Relaxed surfaces of GaNiCu3 (Cm)

Miller indices refer to the conventional cell with roughly a = 8.1 Å, b = 3.6 Å, c = 5.7 Å, beta = 135.0°. A slab's termination, or an adsorbate's site, needn't be the most stable one. Unless it was free, the lattice is the bulk crystal's, which may come from another functional.

A (11-2) slab (15 Cu, 5 Ga and 5 Ni atoms), relaxed in r2SCAN with the first 5 atoms held:
25
Lattice="4.3298 0 0 2.1478 6.475 0 0 0 22.5353" pbc="T T F"
Ni 3.411 3.877 11.24
Cu 3.431 1.283 11.254
Cu 1.229 2.542 11.273
Ga 5.584 5.133 11.296
Cu 3.4 6.454 11.252
Ga 6.441 6.435 7.001
Cu 2.137 1.281 7.122
Cu 4.289 2.625 7.101
Cu 2.121 3.886 7.127
Ni 4.28 5.203 7.168
Ni 0.619 1.298 9.145
Ga 2.79 2.553 9.217
Cu 4.936 3.88 9.173
Cu 2.782 5.206 9.178
Cu 4.926 6.445 9.204
Cu 4.043 2.56 13.321
Cu 1.882 3.857 13.327
Ga 1.896 1.226 13.367
Cu 4.021 5.101 13.353
Ni 6.196 6.439 13.351
Ni 2.502 2.538 15.326
Cu 4.675 1.219 15.414
Cu 2.516 5.109 15.402
Cu 4.683 6.4 15.414
Ga 4.681 3.768 15.589

A (11-2) slab with H added as an adsorbate (30 Cu, 10 Ga, 1 H and 10 Ni atoms), relaxed in r2SCAN with the first 30 atoms held:
51
Lattice="-2.182 6.475 0 -8.6596 0 0 0 0 22.5353" pbc="T T F"
Ga -6.548 6.435 5.751
Ga -2.218 6.435 5.751
Cu -6.522 1.281 5.872
Cu -2.193 1.281 5.872
Cu -8.7 2.625 5.851
Cu -4.37 2.625 5.851
Cu -6.538 3.886 5.877
Cu -2.208 3.886 5.877
Ni -8.71 5.203 5.918
Ni -4.38 5.203 5.918
Ni -8.04 1.298 7.895
Ni -3.711 1.298 7.895
Cu -8.053 3.88 7.923
Cu -3.724 3.88 7.923
Cu -10.207 5.206 7.928
Cu -5.878 5.206 7.928
Ga -5.869 2.553 7.967
Ga -1.539 2.553 7.967
Cu -8.063 6.445 7.954
Cu -3.733 6.445 7.954
Cu -5.228 1.283 10.004
Cu -0.898 1.283 10.004
Cu -7.43 2.542 10.023
Cu -3.101 2.542 10.023
Ni -9.579 3.877 9.99
Ni -5.249 3.877 9.99
Ga -7.406 5.133 10.046
Ga -3.076 5.133 10.046
Cu -9.59 6.454 10.002
Cu -5.26 6.454 10.002
Ga -6.766 1.218 12.112
Ga -2.428 1.223 12.107
Cu -4.604 2.546 12.084
Cu -8.951 2.554 12.087
Cu -6.773 3.847 12.063
Cu -2.436 3.836 12.087
Cu -8.96 5.099 12.089
Cu -4.635 5.107 12.109
Ni -6.781 6.446 12.12
Ni -2.467 6.436 12.098
Ni -6.16 2.522 14.066
Ni -1.847 2.497 14.141
Cu -6.169 5.074 14.139
Cu -1.803 5.087 14.134
Cu -8.292 1.194 14.164
Cu -3.979 1.206 14.23
Cu -8.301 6.392 14.161
Cu -3.97 6.392 14.196
Ga -8.324 3.745 14.338
Ga -3.985 3.784 14.307
H -2.418 1.285 15.093

A (11-2) slab with H added as an adsorbate (30 Cu, 10 Ga, 1 H and 10 Ni atoms), relaxed in r2SCAN with the first 30 atoms held:
51
Lattice="-2.182 6.475 0 -8.6596 0 0 0 0 22.5353" pbc="T T F"
Ga -8.308 3.768 5.696
Ga -3.979 3.768 5.696
Cu -8.315 1.219 5.872
Cu -3.985 1.219 5.872
Cu -6.144 5.109 5.884
Cu -1.814 5.109 5.884
Cu -8.307 6.4 5.871
Cu -3.977 6.4 5.871
Ni -6.158 2.538 5.96
Ni -1.828 2.538 5.96
Ga -6.763 1.226 7.918
Ga -2.433 1.226 7.918
Cu -8.969 5.101 7.932
Cu -4.639 5.101 7.932
Ni -6.793 6.439 7.935
Ni -2.463 6.439 7.935
Cu -8.946 2.56 7.964
Cu -4.616 2.56 7.964
Cu -6.778 3.857 7.958
Cu -2.448 3.857 7.958
Cu -5.228 1.283 10.031
Cu -0.898 1.283 10.031
Cu -7.43 2.542 10.012
Cu -3.101 2.542 10.012
Ni -9.579 3.877 10.046
Ni -5.249 3.877 10.046
Ga -7.406 5.133 9.99
Ga -3.076 5.133 9.99
Cu -9.59 6.454 10.034
Cu -5.26 6.454 10.034
Ni -8.039 1.303 12.126
Ni -3.713 1.305 12.15
Ga -5.856 2.555 12.072
Ga -1.545 2.563 12.081
Cu -8.043 3.878 12.106
Cu -3.715 3.883 12.095
Cu -10.209 5.195 12.119
Cu -5.868 5.209 12.116
Cu -8.063 6.438 12.067
Cu -3.733 6.437 12.085
Cu -6.511 1.279 14.144
Cu -2.171 1.255 14.15
Ni -8.699 5.201 14.106
Cu -8.7 2.63 14.178
Cu -4.353 2.613 14.209
Cu -6.549 3.89 14.153
Cu -2.207 3.892 14.22
Ni -4.36 5.192 14.176
Ga -6.54 6.448 14.279
Ga -2.196 6.458 14.261
H -3.809 3.975 15.102

A (11-2) slab with CH3 added as an adsorbate (1 C, 30 Cu, 10 Ga, 3 H and 10 Ni atoms), relaxed in r2SCAN with the first 30 atoms held:
54
Lattice="-2.182 6.475 0 -8.6596 0 0 0 0 22.5353" pbc="T T F"
Ga -8.308 3.768 5.696
Ga -3.979 3.768 5.696
Cu -8.315 1.219 5.872
Cu -3.985 1.219 5.872
Cu -6.144 5.109 5.884
Cu -1.814 5.109 5.884
Cu -8.307 6.4 5.871
Cu -3.977 6.4 5.871
Ni -6.158 2.538 5.96
Ni -1.828 2.538 5.96
Ga -6.763 1.226 7.918
Ga -2.433 1.226 7.918
Cu -8.969 5.101 7.932
Cu -4.639 5.101 7.932
Ni -6.793 6.439 7.935
Ni -2.463 6.439 7.935
Cu -8.946 2.56 7.964
Cu -4.616 2.56 7.964
Cu -6.778 3.857 7.958
Cu -2.448 3.857 7.958
Cu -5.228 1.283 10.031
Cu -0.898 1.283 10.031
Cu -7.43 2.542 10.012
Cu -3.101 2.542 10.012
Ni -9.579 3.877 10.046
Ni -5.249 3.877 10.046
Ga -7.406 5.133 9.99
Ga -3.076 5.133 9.99
Cu -9.59 6.454 10.034
Cu -5.26 6.454 10.034
Ni -8.048 1.303 12.121
Ga -5.871 2.565 12.056
Ga -1.54 2.554 12.051
Cu -8.036 3.881 12.138
Cu -3.727 3.896 12.124
Cu -10.211 5.211 12.089
Cu -5.877 5.213 12.119
Cu -8.069 6.444 12.055
Cu -3.753 6.429 12.115
Ni -3.733 1.341 12.168
Cu -6.565 1.263 14.118
Cu -2.171 3.889 14.12
Ni -8.715 5.222 14.1
Ga -4.399 0.021 14.216
Cu -2.195 1.291 14.152
Cu -8.708 2.62 14.18
Cu -4.383 2.641 14.224
Cu -6.557 3.894 14.208
Ni -4.398 5.211 14.239
Ga -2.237 6.443 14.261
C -5.01 3.921 15.818
H -4.521 4.864 16.15
H -4.435 3.115 16.299
H -5.996 3.915 16.301

A (11-2) slab with CH3 added as an adsorbate (1 C, 30 Cu, 10 Ga, 3 H and 10 Ni atoms), relaxed in r2SCAN with the first 30 atoms held:
54
Lattice="-2.182 6.475 0 -8.6596 0 0 0 0 22.5353" pbc="T T F"
Ga -6.548 6.435 5.751
Ga -2.218 6.435 5.751
Cu -6.522 1.281 5.872
Cu -2.193 1.281 5.872
Cu -8.7 2.625 5.851
Cu -4.37 2.625 5.851
Cu -6.538 3.886 5.877
Cu -2.208 3.886 5.877
Ni -8.71 5.203 5.918
Ni -4.38 5.203 5.918
Ni -8.04 1.298 7.895
Ni -3.711 1.298 7.895
Cu -8.053 3.88 7.923
Cu -3.724 3.88 7.923
Cu -10.207 5.206 7.928
Cu -5.878 5.206 7.928
Ga -5.869 2.553 7.967
Ga -1.539 2.553 7.967
Cu -8.063 6.445 7.954
Cu -3.733 6.445 7.954
Cu -5.228 1.283 10.004
Cu -0.898 1.283 10.004
Cu -7.43 2.542 10.023
Cu -3.101 2.542 10.023
Ni -9.579 3.877 9.99
Ni -5.249 3.877 9.99
Ga -7.406 5.133 10.046
Ga -3.076 5.133 10.046
Cu -9.59 6.454 10.002
Cu -5.26 6.454 10.002
Ga -6.771 1.214 12.102
Ga -2.426 1.225 12.135
Cu -4.609 2.539 12.08
Cu -8.961 2.553 12.097
Cu -6.778 3.843 12.051
Cu -2.433 3.817 12.1
Cu -8.962 5.098 12.081
Cu -4.638 5.113 12.106
Ni -2.475 6.428 12.098
Ni -6.785 6.451 12.118
Cu -8.277 1.186 14.141
Ni -6.165 2.517 14.058
Cu -6.186 5.064 14.121
Cu -1.803 5.081 14.13
Cu -3.978 1.188 14.233
Ni -1.856 2.474 14.21
Ga -4.004 3.793 14.25
Cu -8.308 6.384 14.157
Cu -3.976 6.4 14.212
Ga -8.324 3.743 14.322
C -2.434 1.257 15.855
H -1.897 0.395 16.28
H -3.427 1.246 16.325
H -1.919 2.15 16.253
